Relaxed point defects in BaSiAg2S4 (I-42m)

Each is one defect in a periodic cell, named by the atoms that it adds and removes. Nearby atoms may have rearranged, and its site needn't be the most stable one. Unless it was free, the lattice is the bulk crystal's, which may come from another functional.

One S vacancy (Ag12Ba6S23Si6, charge +2), relaxed in r2SCAN+rVV10:
47
Lattice="-6.7391 0 7.9693 -6.7391 0 -7.9693 -3.3695 -10.1086 -3.9846" pbc="T T T"
Ba -6.715 -6.74 -7.93
S -11.296 -8.808 -6.821
S -8.875 -4.645 -6.849
Ag -6.787 -3.456 -6.014
Ag -13.499 -10.091 -5.815
Ag -6.624 -10.031 -5.741
Ag -10.058 -6.648 -5.702
S -7.966 -1.232 -5.307
S -7.95 -7.962 -5.16
S -12.227 -5.544 -5.071
S -5.453 -5.463 -5.132
Si -6.715 -6.699 -3.958
Ba -10.117 -3.381 -3.975
Ba -10.022 -10.086 -3.926
Si -13.516 -6.805 -3.945
Si -7.057 -0.304 -3.73
S -5.423 -1.145 -2.865
S -5.461 -8.005 -2.789
S -7.993 -5.5 -2.772
S -12.335 -8.074 -2.702
S -14.761 -5.588 -2.707
Ag -3.496 -6.581 -2.498
Ag -6.793 -10.104 -2.084
Ag -13.509 -3.37 -2.012
Ag -10.15 -6.748 -1.894
Ag -6.777 -3.347 -1.895
S -4.652 -4.538 -1.257
S -8.829 -8.828 -1.172
S -11.372 -4.6 -1.201
S -2.136 -2.103 -1.201
S -8.846 -2.07 -1.139
Ba -6.736 -6.676 -0.007
Si -10.12 -3.371 -0.002
Si -3.388 -3.362 -0.025
S -11.328 -8.85 1.153
S -8.866 -4.599 1.187
S -4.599 -2.155 1.227
S -11.406 -2.127 1.189
Ag -9.978 -0.173 1.485
Ag -10.124 -6.719 1.932
Ag -6.717 -3.43 2.043
S -7.98 -7.971 2.735
S -7.915 -1.257 2.762
Ba -10.093 -10.096 3.853
Ba -10.052 -3.311 3.947
Si -6.703 -0.003 3.971
S -5.467 -1.26 5.16

One S vacancy (Ag12Ba6S23Si6), loosely relaxed in r2SCAN+rVV10:
47
Lattice="-6.7391 0 7.9693 -6.7391 0 -7.9693 -3.3695 -10.1086 -3.9846" pbc="T T T"
Ag -9.696 -7.694 -9.553
Si -9.922 -9.993 -8.273
S -11.226 -8.807 -6.957
S -8.899 -4.592 -6.801
Ag -10.019 -6.739 -6.51
Ag -6.718 -10.08 -6.105
Ag -13.427 -10.034 -6.021
Ag -6.69 -3.383 -5.726
S -7.91 -1.223 -5.265
S -7.909 -7.951 -5.145
S -5.428 -5.491 -5.149
S -12.289 -5.58 -4.896
Ba -10.119 -10.031 -4.022
Ba -10.031 -3.379 -4.01
Si -6.67 -6.722 -3.935
Si -13.626 -6.889 -3.835
S -5.43 -1.13 -2.925
S -5.389 -7.972 -2.736
S -7.92 -5.488 -2.737
S -12.52 -8.246 -2.62
S -14.988 -5.77 -2.624
Ag -6.705 -10.088 -2.28
Ag -13.565 -3.474 -2.227
Ag -6.713 -3.263 -2.08
Ag -14.468 -9.647 -1.685
Ag -10.067 -6.621 -1.505
S -4.648 -4.553 -1.254
S -2.122 -2.167 -1.26
S -8.874 -8.8 -1.245
S -11.371 -4.505 -1.228
S -8.843 -2.045 -1.243
Ba -6.658 -6.656 0.04
Si -10.101 -3.253 -0.004
Si -3.427 -3.344 -0.046
Ba -13.395 -6.647 0.072
S -11.328 -8.892 1.13
S -8.861 -4.548 1.145
S -4.6 -2.089 1.208
S -11.33 -2.021 1.216
Ag -10.074 -6.716 1.621
Ag -6.73 -3.442 2.644
S -8.019 -8.014 2.729
S -7.951 -1.261 2.691
Si -6.716 -0.025 3.888
Ba -10.095 -3.374 3.972
S -5.449 -1.244 5.092
Ba -6.794 -0.081 7.816

One S vacancy (Ag12Ba6S23Si6, charge -2), relaxed in r2SCAN+rVV10:
47
Lattice="-6.7391 0 7.9693 -6.7391 0 -7.9693 -3.3695 -10.1086 -3.9846" pbc="T T T"
Ag -9.997 -7.367 -9.219
Si -9.833 -9.763 -8.207
Ba -6.858 -6.801 -7.979
S -8.817 -4.492 -6.761
S -11.344 -8.968 -6.701
Ag -6.776 -10.042 -6.389
Ag -10.057 -6.736 -6.419
Ag -6.707 -3.244 -5.965
S -8.018 -7.969 -5.179
S -5.526 -5.484 -5.225
S -7.833 -1.055 -5.247
S -12.217 -5.507 -5.097
Ba -16.811 -10.087 -4.007
Si -6.746 -6.736 -4.011
Ba -3.403 -3.366 -3.98
Ba -10.008 -3.347 -4.009
Si -13.501 -6.775 -3.933
S -5.458 -7.949 -2.833
S -14.833 -5.611 -2.758
S -7.961 -5.514 -2.755
S -5.546 -1.226 -2.806
S -12.332 -8.084 -2.733
Ag -10.11 -0.045 -2.174
Ag -13.54 -3.472 -2.106
Ag -10.19 -6.783 -1.972
Ag -6.677 -3.351 -2.049
Ag -14.219 -9.872 -1.31
S -8.832 -8.864 -1.22
S -11.374 -4.626 -1.195
S -4.551 -4.625 -1.227
S -8.877 -2.181 -1.217
S -2.114 -2.085 -1.25
Ba -6.635 -6.749 0.016
Si -10.108 -3.384 -0.002
Si -3.358 -3.328 -0.044
Ba -6.767 -0.023 -0.048
S -11.288 -8.865 1.179
S -8.842 -4.616 1.193
S -11.287 -2.086 1.198
S -4.591 -2.102 1.185
Ag -10.095 -6.713 1.91
Ag -3.294 -0.002 1.957
Ag -6.715 -3.358 2.274
S -8.009 -1.208 2.726
S -7.963 -7.992 2.763
Si -6.728 -0.016 3.918
S -5.502 -1.279 5.133

One S vacancy (Ag12Ba6S23Si6, charge -4), loosely relaxed in r2SCAN+rVV10:
47
Lattice="-6.7391 0 7.9693 -6.7391 0 -7.9693 -3.3695 -10.1086 -3.9846" pbc="T T T"
Ag -7.826 -9.638 -9.183
Ag -9.823 -7.645 -9.214
Si -10.197 -10.083 -8.196
Ba -6.751 -0.023 -7.876
S -8.795 -4.436 -6.84
Ag -6.858 -9.959 -6.692
S -11.511 -9.067 -6.705
Ag -9.961 -6.825 -6.659
Ag -6.668 -3.246 -6.242
S -7.98 -7.954 -5.227
S -12.156 -5.534 -5.198
S -5.483 -5.456 -5.163
S -8.188 -1.378 -5.182
Ba -10.119 -10.083 -4.037
Si -6.714 -6.76 -4.026
Ba -10.079 -3.442 -3.983
Ba -3.402 -3.176 -3.97
Si -13.408 -6.725 -3.921
S -5.417 -7.953 -2.828
S -14.724 -5.516 -2.772
S -7.942 -5.54 -2.77
S -5.738 -1.313 -2.798
S -12.181 -7.975 -2.731
Ag -6.721 -10.06 -2.078
Ag -10.081 -6.745 -2.104
Ag -13.569 -3.388 -2.122
Ag -10.199 -0.107 -1.988
Ag -6.757 -3.42 -1.906
S -4.554 -4.535 -1.297
S -2.187 -1.951 -1.286
S -11.317 -4.603 -1.166
S -8.769 -8.838 -1.138
S -8.852 -2.19 -1.116
Si -3.364 -3.268 -0.093
Ba -13.45 -6.706 0.012
Ba -6.48 -6.739 0.002
Si -10.1 -3.387 0.069
S -4.626 -2.104 1.156
S -11.273 -2.046 1.243
S -11.17 -8.86 1.288
S -8.838 -4.611 1.272
Ag -10.038 -6.715 1.983
Ag -6.674 -3.387 2.283
S -7.869 -1.204 2.726
S -7.925 -7.984 2.881
Si -6.668 -0.001 3.98
S -5.481 -1.311 5.194

One S vacancy (Ag12Ba6S23Si6, charge -3, atomic moments summing to 0.5 μB), loosely relaxed in r2SCAN+rVV10:
47
Lattice="-6.7391 0 7.9693 -6.7391 0 -7.9693 -3.3695 -10.1086 -3.9846" pbc="T T T"
Ag -9.832 -7.608 -9.219
Si -10.073 -9.995 -8.141
Ba -6.759 -6.703 -7.955
Ba -6.75 -0.023 -7.942
S -8.802 -4.431 -6.806
S -11.448 -9.041 -6.674
Ag -6.856 -9.979 -6.598
Ag -9.982 -6.789 -6.623
Ag -6.663 -3.253 -6.157
S -8.008 -7.958 -5.224
S -5.504 -5.47 -5.181
S -8.045 -1.252 -5.197
S -12.171 -5.537 -5.141
Ba -10.128 -10.099 -4.007
Si -6.738 -6.757 -4.024
Ba -10.033 -3.391 -4.002
Ba -3.412 -3.282 -3.976
Si -13.458 -6.751 -3.917
S -5.433 -7.955 -2.838
S -14.789 -5.564 -2.76
S -7.965 -5.548 -2.763
S -5.651 -1.285 -2.77
S -12.277 -8.036 -2.708
Ag -6.705 -10.072 -2.091
Ag -13.571 -3.426 -2.144
Ag -10.149 -6.766 -2.023
Ag -10.179 -0.085 -2.032
Ag -6.739 -3.406 -1.915
Ag -14.496 -9.676 -1.262
S -4.568 -4.558 -1.263
S -2.172 -2.006 -1.294
S -8.8 -8.849 -1.163
S -11.345 -4.598 -1.196
S -8.859 -2.188 -1.155
Si -3.37 -3.278 -0.076
Ba -6.518 -6.748 0.009
Si -10.103 -3.391 0.039
S -11.242 -8.877 1.232
S -8.846 -4.624 1.238
S -11.268 -2.054 1.226
S -4.611 -2.094 1.178
Ag -10.072 -6.732 1.905
Ag -6.68 -3.394 2.358
S -7.926 -1.229 2.731
S -7.954 -7.989 2.835
Si -6.696 -0.019 3.954
S -5.491 -1.302 5.174

One S vacancy (Ag12Ba6S23Si6, charge -1, atomic moments summing to 0.5 μB), relaxed in r2SCAN+rVV10:
47
Lattice="-6.7391 0 7.9693 -6.7391 0 -7.9693 -3.3695 -10.1086 -3.9846" pbc="T T T"
Ag -8.145 -9.066 -9.494
Ag -9.962 -6.89 -9.492
S -11.237 -8.934 -6.902
S -8.847 -4.545 -6.753
Ag -9.956 -6.807 -6.617
Ag -13.406 -10.037 -5.982
Ag -6.641 -3.378 -5.896
S -7.932 -7.959 -5.179
S -7.937 -1.283 -5.218
S -5.41 -5.515 -5.115
S -12.135 -5.71 -5.032
Si -6.535 -0.026 -4.174
Ba -10.18 -10.059 -4.012
Ba -10.015 -3.403 -4.009
Si -13.554 -6.852 -3.894
Si -6.669 -6.769 -3.948
S -5.399 -8.012 -2.76
S -14.766 -5.483 -2.793
S -5.484 -1.296 -2.763
S -7.915 -5.547 -2.737
S -12.672 -8.27 -2.569
Ag -13.467 -3.353 -2.471
Ag -6.754 -3.379 -2.112
Ag -3.415 -0.014 -1.888
Ag -10.045 -6.7 -1.461
S -8.874 -8.858 -1.257
S -11.309 -4.585 -1.291
S -4.58 -4.589 -1.232
S -8.864 -2.102 -1.223
S -2.099 -2.134 -1.228
Ba -13.456 -0.069 -0.063
Ba -6.616 -6.756 0.032
Si -10.098 -3.345 -0.014
Si -3.371 -3.339 -0.022
Ba -13.403 -6.556 0.068
S -11.36 -8.937 1.14
S -8.833 -4.623 1.143
S -11.314 -2.116 1.181
S -4.628 -2.136 1.199
Ag -10.116 -6.764 1.652
Ag -3.319 -0.039 1.694
Ag -6.685 -3.54 2.496
S -8.026 -7.98 2.732
S -7.923 -1.308 2.688
Ba -10.109 -3.312 3.945
Si -6.74 -0.048 3.898
S -5.422 -1.223 5.11

One S vacancy (Ag12Ba6S23Si6, charge +1, atomic moments summing to 0.5 μB), loosely relaxed in r2SCAN+rVV10:
47
Lattice="-6.7391 0 7.9693 -6.7391 0 -7.9693 -3.3695 -10.1086 -3.9846" pbc="T T T"
Si -10.107 -10.067 -8.024
Ba -6.745 -6.768 -7.923
S -11.331 -8.828 -6.808
S -8.905 -4.663 -6.821
Ag -10.119 -6.742 -5.962
Ag -13.465 -10.092 -5.854
Ag -6.707 -10.1 -5.949
Ag -6.844 -3.405 -5.867
S -7.944 -7.966 -5.161
S -7.965 -1.217 -5.237
S -5.482 -5.445 -5.133
S -12.237 -5.529 -5.036
Ba -10.014 -10.094 -3.995
Si -6.729 -6.71 -3.955
Ba -10.099 -3.373 -3.973
Si -13.526 -6.805 -3.934
S -5.445 -1.168 -2.869
S -5.472 -7.991 -2.773
S -7.983 -5.498 -2.753
S -12.326 -8.074 -2.704
S -14.771 -5.598 -2.686
Ag -3.503 -6.588 -2.458
Ag -13.495 -3.376 -1.956
Ag -6.762 -3.3 -2.006
Ag -10.135 -6.751 -1.887
S -8.832 -8.838 -1.176
S -11.374 -4.618 -1.181
S -4.665 -4.534 -1.249
S -8.855 -2.099 -1.156
S -2.114 -2.123 -1.177
Ba -6.711 -6.693 0.024
Si -10.118 -3.372 0.009
Si -3.393 -3.368 -0.016
S -11.338 -8.878 1.169
S -8.879 -4.611 1.203
S -4.604 -2.151 1.224
S -11.4 -2.134 1.199
Ag -9.965 -0.176 1.48
Ag -10.146 -6.734 2.015
Ag -3.387 -0.029 2.05
Ag -6.718 -3.439 2.052
S -7.999 -7.983 2.762
S -7.907 -1.266 2.756
Ba -10.063 -3.281 3.975
Si -6.703 -0.012 3.972
S -5.474 -1.252 5.185
Ba -6.755 -0.006 7.937
